Relaxed structures: La5B2N4O2

In La5B2N4O2, one O atom in 4 was replaced by F, S or Cl. All runs used one cell of 26 atoms, in which the atoms and the lattice relaxed.

La5B2N4O2 (P-1), relaxed in r2SCAN:
{"group": "P-1", "cell": {"a": 3.652, "b": 6.51, "c": 9.042, "alpha": 105.83, "beta": 90.0, "gamma": 106.27}, "sites": [["B", "2i", 0.0542, 0.1083, 0.5897], ["La", "1a", 0, 0, 0], ["La", "2i", 0.3136, 0.6271, 0.1893], ["La", "2i", 0.3766, 0.7534, 0.6207], ["N", "2i", 0.0274, 0.0547, 0.7412], ["N", "2i", 0.1739, 0.348, 0.5926], ["O", "2i", 0.3459, 0.692, 0.9222]]}

La5B2N4O2 (P-1), relaxed in PBEsol:
{"group": "P-1", "cell": {"a": 3.602, "b": 6.454, "c": 8.975, "alpha": 105.86, "beta": 90.0, "gamma": 106.19}, "sites": [["B", "2i", 0.0546, 0.1091, 0.5901], ["La", "1a", 0, 0, 0], ["La", "2i", 0.3127, 0.6254, 0.1888], ["La", "2i", 0.3772, 0.7545, 0.6208], ["N", "2i", 0.0278, 0.0555, 0.7423], ["N", "2i", 0.1752, 0.3506, 0.5931], ["O", "2i", 0.346, 0.6921, 0.9216]]}

La5B2N4O2 (P-1), relaxed in r2SCAN+D3(BJ):
{"group": "P-1", "cell": {"a": 3.634, "b": 6.49, "c": 9.008, "alpha": 105.83, "beta": 90.0, "gamma": 106.24}, "sites": [["B", "2i", 0.0542, 0.1083, 0.5896], ["La", "1a", 0, 0, 0], ["La", "2i", 0.3132, 0.6264, 0.1892], ["La", "2i", 0.3767, 0.7535, 0.6213], ["N", "2i", 0.0276, 0.0551, 0.7415], ["N", "2i", 0.1741, 0.3483, 0.5924], ["O", "2i", 0.3458, 0.6918, 0.9214]]}

La5B2N4O2 (P-1), relaxed in HSE06:
{"group": "P-1", "cell": {"a": 3.634, "b": 6.482, "c": 9.027, "alpha": 105.9, "beta": 90.0, "gamma": 106.26}, "sites": [["B", "2i", 0.0543, 0.1086, 0.5902], ["La", "1a", 0, 0, 0], ["La", "2i", 0.314, 0.6278, 0.19], ["La", "2i", 0.3766, 0.7536, 0.6193], ["N", "2i", 0.0271, 0.0542, 0.7413], ["N", "2i", 0.1744, 0.3489, 0.5938], ["O", "2i", 0.3463, 0.6927, 0.9231]]}

F substituting for O in La5B2N4O2 (P-1), 1 in 4, relaxed in r2SCAN:
26
Lattice="6.2593 1.8321 0.0054 -0.0003 7.3294 -0.0007 3.6607 -1.8333 8.6794" pbc="T T T"
La 0.065 3.714 0.029
La 0.052 7.278 0.032
O 1.748 1.841 0.674
O 1.723 5.489 0.683
La 3.448 7.33 1.626
La 3.405 3.663 1.714
N 5.244 1.839 2.245
N 5.237 5.489 2.242
La 6.814 3.667 3.293
La 6.807 7.326 3.31
N 3.029 1.844 3.535
N 3.014 5.484 3.524
B 4.525 1.836 3.561
B 4.508 5.492 3.553
B 5.411 1.834 5.131
B 5.392 5.494 5.109
N 6.906 1.835 5.193
N 6.885 5.494 5.152
La 3.125 0.001 5.318
La 3.088 3.663 5.412
N 4.665 1.83 6.436
N 4.669 5.498 6.434
La 6.431 -0.04 7.019
La 6.44 3.704 7.006
F 8.203 1.833 7.974
O 8.203 5.495 8.001

F substituting for O in La5B2N4O2 (P-1), 1 in 4, relaxed in PBEsol:
26
Lattice="6.2047 1.8062 0.0025 -0.0005 7.2267 -0.0009 3.6251 -1.808 8.6128" pbc="T T T"
La 0.062 3.66 0.026
La 0.051 7.178 0.031
O 1.724 1.816 0.677
O 1.699 5.411 0.682
La 3.409 7.227 1.61
La 3.367 3.61 1.694
N 5.195 1.814 2.215
N 5.191 5.41 2.213
La 6.744 3.614 3.269
La 6.734 7.224 3.285
N 2.984 1.82 3.5
B 4.48 1.81 3.529
N 2.97 5.405 3.488
B 4.464 5.415 3.521
B 5.366 1.807 5.092
B 5.346 5.417 5.073
N 6.838 5.417 5.117
N 6.86 1.809 5.156
La 3.107 0 5.274
La 3.069 3.612 5.367
N 4.624 1.804 6.394
N 4.627 5.42 6.393
La 6.382 -0.039 6.968
La 6.391 3.651 6.956
F 8.133 1.806 7.911
O 8.133 5.418 7.931

F substituting for O in La5B2N4O2 (P-1), 1 in 4, relaxed in r2SCAN+D3(BJ):
26
Lattice="6.2399 1.8227 0.0058 -0.0002 7.2916 -0.0009 3.65 -1.824 8.6465" pbc="T T T"
La 0.063 3.693 0.028
La 0.05 7.242 0.031
O 1.739 1.83 0.681
O 1.716 5.462 0.688
La 3.433 7.292 1.619
La 3.392 3.644 1.704
N 5.227 1.829 2.233
N 5.22 5.461 2.23
La 6.794 3.648 3.276
La 6.786 7.288 3.292
N 3.017 1.834 3.523
B 4.511 1.826 3.549
N 3.002 5.456 3.512
B 4.495 5.464 3.541
B 5.395 1.824 5.11
B 5.376 5.466 5.089
N 6.867 5.466 5.131
N 6.888 1.825 5.173
La 3.115 0.001 5.305
La 3.079 3.644 5.396
N 4.652 1.82 6.414
N 4.656 5.47 6.412
La 6.417 -0.039 6.995
La 6.425 3.684 6.982
F 8.182 1.824 7.937
O 8.178 5.466 7.964

F substituting for O in La5B2N4O2 (P-1), 1 in 4, relaxed in HSE06:
26
Lattice="6.2307 1.8245 0.0031 -0.0004 7.2994 -0.0008 3.6409 -1.8259 8.6625" pbc="T T T"
La 0.071 3.705 0.031
La 0.058 7.242 0.035
O 1.744 1.84 0.663
O 1.721 5.462 0.672
La 3.438 7.3 1.627
La 3.391 3.648 1.722
N 5.224 1.831 2.237
N 5.216 5.467 2.235
La 6.777 3.652 3.297
La 6.769 7.295 3.315
N 3.01 1.835 3.519
B 4.501 1.828 3.548
N 2.995 5.463 3.507
B 4.484 5.47 3.54
B 5.385 1.825 5.124
B 5.364 5.472 5.102
N 6.853 5.471 5.15
N 6.875 1.828 5.19
La 3.113 0.001 5.291
La 3.074 3.648 5.393
N 4.637 1.823 6.424
N 4.638 5.475 6.421
La 6.391 -0.043 6.993
La 6.4 3.691 6.979
F 8.157 1.826 7.975
O 8.165 5.471 7.987

S substituting for O in La5B2N4O2 (P-1), 1 in 4, relaxed in r2SCAN:
26
Lattice="6.3111 1.8525 0.045 -0.003 7.4203 -0.0057 3.7486 -1.8633 8.7992" pbc="T T T"
La 0.129 3.795 0.056
La 0.092 7.322 0.057
O 1.764 1.826 0.721
O 1.815 5.587 0.74
La 3.518 7.414 1.654
La 3.44 3.707 1.828
N 5.31 1.837 2.331
N 5.309 5.573 2.322
La 6.886 3.699 3.364
La 6.891 7.421 3.409
B 4.566 1.848 3.632
N 3.069 1.857 3.605
N 3.074 5.554 3.61
B 4.573 5.564 3.626
B 5.467 1.861 5.197
N 6.956 1.859 5.181
B 5.449 5.553 5.187
N 6.95 5.56 5.232
La 3.174 -0.001 5.371
La 3.128 3.701 5.51
N 4.75 1.874 6.516
N 4.705 5.535 6.496
La 6.467 -0.059 7.114
La 6.518 3.765 7.076
S 8.339 1.844 8.072
O 8.338 5.55 8.148

S substituting for O in La5B2N4O2 (P-1), 1 in 4, relaxed in PBEsol:
26
Lattice="6.2538 1.8285 0.0429 -0.0022 7.3215 -0.0054 3.7119 -1.8379 8.7229" pbc="T T T"
La 0.129 3.745 0.055
La 0.094 7.223 0.056
O 1.746 1.807 0.719
O 1.808 5.508 0.738
La 3.478 7.316 1.637
La 3.401 3.658 1.799
N 5.262 1.816 2.3
N 5.259 5.497 2.288
La 6.817 3.651 3.334
La 6.821 7.324 3.377
N 3.026 1.833 3.569
B 4.521 1.825 3.597
N 3.028 5.48 3.573
B 4.524 5.489 3.589
N 6.908 1.835 5.148
B 5.399 5.479 5.143
B 5.419 1.837 5.158
N 6.898 5.486 5.186
La 3.149 0 5.33
La 3.102 3.651 5.46
N 4.658 5.463 6.448
N 4.703 1.849 6.472
La 6.466 3.717 7.021
La 6.417 -0.06 7.057
S 8.268 1.82 7.997
O 8.258 5.478 8.067

S substituting for O in La5B2N4O2 (P-1), 1 in 4, relaxed in r2SCAN+D3(BJ):
26
Lattice="6.2894 1.8435 0.0459 -0.0028 7.3837 -0.0055 3.7371 -1.8538 8.7667" pbc="T T T"
La 0.13 3.777 0.056
La 0.093 7.284 0.057
O 1.758 1.82 0.726
O 1.814 5.557 0.745
La 3.503 7.378 1.648
La 3.423 3.689 1.82
N 5.292 1.829 2.321
N 5.291 5.545 2.31
La 6.864 3.681 3.348
La 6.869 7.385 3.392
N 3.056 1.847 3.593
B 4.552 1.839 3.62
N 3.061 5.527 3.598
B 4.557 5.536 3.613
N 6.937 1.85 5.165
B 5.449 1.852 5.179
B 5.43 5.525 5.166
N 6.93 5.533 5.21
La 3.164 0 5.355
La 3.116 3.683 5.494
N 4.734 1.864 6.495
N 4.689 5.509 6.474
La 6.45 -0.06 7.089
La 6.5 3.747 7.052
S 8.313 1.835 8.044
O 8.307 5.524 8.108

S substituting for O in La5B2N4O2 (P-1), 1 in 4, relaxed in HSE06:
26
Lattice="6.285 1.8437 0.0403 -0.0031 7.3854 -0.0058 3.7269 -1.8548 8.7703" pbc="T T T"
La 0.126 3.775 0.055
La 0.09 7.29 0.055
O 1.757 1.814 0.71
O 1.802 5.563 0.729
La 3.504 7.379 1.654
La 3.433 3.69 1.82
N 5.29 1.827 2.32
N 5.289 5.547 2.31
La 6.853 3.682 3.359
La 6.858 7.386 3.403
N 3.051 1.845 3.583
B 4.544 1.839 3.614
N 3.057 5.53 3.588
B 4.55 5.538 3.609
N 6.925 1.849 5.171
B 5.44 1.851 5.182
B 5.423 5.527 5.173
N 6.92 5.534 5.219
La 3.157 -0.001 5.352
La 3.114 3.683 5.48
N 4.72 1.865 6.495
N 4.679 5.509 6.476
La 6.484 3.743 7.044
La 6.434 -0.055 7.082
S 8.297 1.836 8.037
O 8.305 5.524 8.128

Cl substituting for O in La5B2N4O2 (P-1), 1 in 4, relaxed in r2SCAN:
26
Lattice="6.3077 1.852 0.0377 -0.0007 7.4107 -0.0075 3.7363 -1.8619 8.7859" pbc="T T T"
La 0.162 3.811 0.074
La 0.121 7.293 0.073
O 1.793 1.843 0.714
O 1.817 5.563 0.73
La 3.522 7.407 1.634
La 3.427 3.699 1.843
N 5.306 1.844 2.314
N 5.297 5.555 2.301
La 6.879 3.701 3.349
La 6.878 7.407 3.399
B 4.57 1.849 3.62
N 3.069 1.859 3.595
N 3.061 5.541 3.591
B 4.561 5.553 3.608
B 5.461 1.854 5.196
N 6.954 1.857 5.221
B 5.433 5.55 5.169
N 6.933 5.551 5.223
La 3.174 0 5.321
La 3.111 3.696 5.515
N 4.722 1.859 6.506
N 4.693 5.542 6.486
La 6.478 3.774 7.049
La 6.432 -0.074 7.094
Cl 8.336 1.847 8.039
O 8.328 5.545 8.12

Cl substituting for O in La5B2N4O2 (P-1), 1 in 4, relaxed in PBEsol:
26
Lattice="6.2481 1.8263 0.0353 -0.0008 7.308 -0.0065 3.6978 -1.8351 8.7093" pbc="T T T"
La 0.155 3.755 0.068
La 0.119 7.196 0.069
O 1.766 1.82 0.718
O 1.797 5.483 0.732
La 3.479 7.305 1.622
La 3.391 3.648 1.81
N 5.255 1.822 2.282
N 5.247 5.477 2.269
La 6.806 3.648 3.321
La 6.803 7.306 3.368
N 3.023 1.836 3.558
B 4.522 1.826 3.584
N 3.014 5.464 3.552
B 4.512 5.475 3.571
B 5.383 5.473 5.126
B 5.411 1.829 5.154
N 6.903 1.831 5.185
N 6.881 5.475 5.178
La 3.151 0 5.283
La 3.087 3.645 5.461
N 4.646 5.465 6.439
N 4.675 1.834 6.46
La 6.383 -0.072 7.038
La 6.427 3.721 6.997
Cl 8.261 1.821 7.96
O 8.246 5.47 8.042

Cl substituting for O in La5B2N4O2 (P-1), 1 in 4, relaxed in r2SCAN+D3(BJ):
26
Lattice="6.286 1.8428 0.0387 -0.0006 7.3732 -0.007 3.7247 -1.8519 8.7533" pbc="T T T"
La 0.161 3.791 0.073
La 0.122 7.257 0.072
O 1.784 1.834 0.72
O 1.814 5.535 0.736
La 3.506 7.37 1.63
La 3.413 3.681 1.833
N 5.288 1.836 2.303
N 5.278 5.527 2.29
La 6.857 3.682 3.333
La 6.856 7.371 3.382
B 4.555 1.841 3.608
N 3.056 1.851 3.584
N 3.048 5.514 3.579
B 4.545 5.524 3.595
B 5.415 5.522 5.148
B 5.443 1.845 5.177
N 6.934 1.847 5.205
N 6.913 5.524 5.202
La 3.164 0 5.307
La 3.1 3.677 5.498
N 4.706 1.849 6.484
N 4.677 5.515 6.464
La 6.461 3.755 7.026
La 6.416 -0.074 7.069
Cl 8.31 1.838 8.01
O 8.297 5.519 8.082

Cl substituting for O in La5B2N4O2 (P-1), 1 in 4, relaxed in HSE06:
26
Lattice="6.2803 1.8433 0.0351 -0.0004 7.3747 -0.0068 3.7163 -1.852 8.7582" pbc="T T T"
La 0.161 3.791 0.073
La 0.12 7.259 0.072
O 1.795 1.834 0.704
O 1.809 5.537 0.72
La 3.509 7.372 1.636
La 3.419 3.681 1.838
N 5.285 1.835 2.304
N 5.277 5.53 2.292
La 6.846 3.684 3.346
La 6.846 7.371 3.396
N 3.051 1.848 3.576
B 4.547 1.84 3.603
N 3.044 5.518 3.571
B 4.538 5.527 3.592
B 5.434 1.844 5.183
N 6.922 1.848 5.214
B 5.408 5.524 5.157
N 6.903 5.525 5.213
La 3.158 0.001 5.302
La 3.096 3.678 5.49
N 4.693 1.85 6.487
N 4.667 5.516 6.469
La 6.442 3.753 7.019
La 6.398 -0.07 7.062
Cl 8.293 1.839 8.009
O 8.293 5.52 8.1
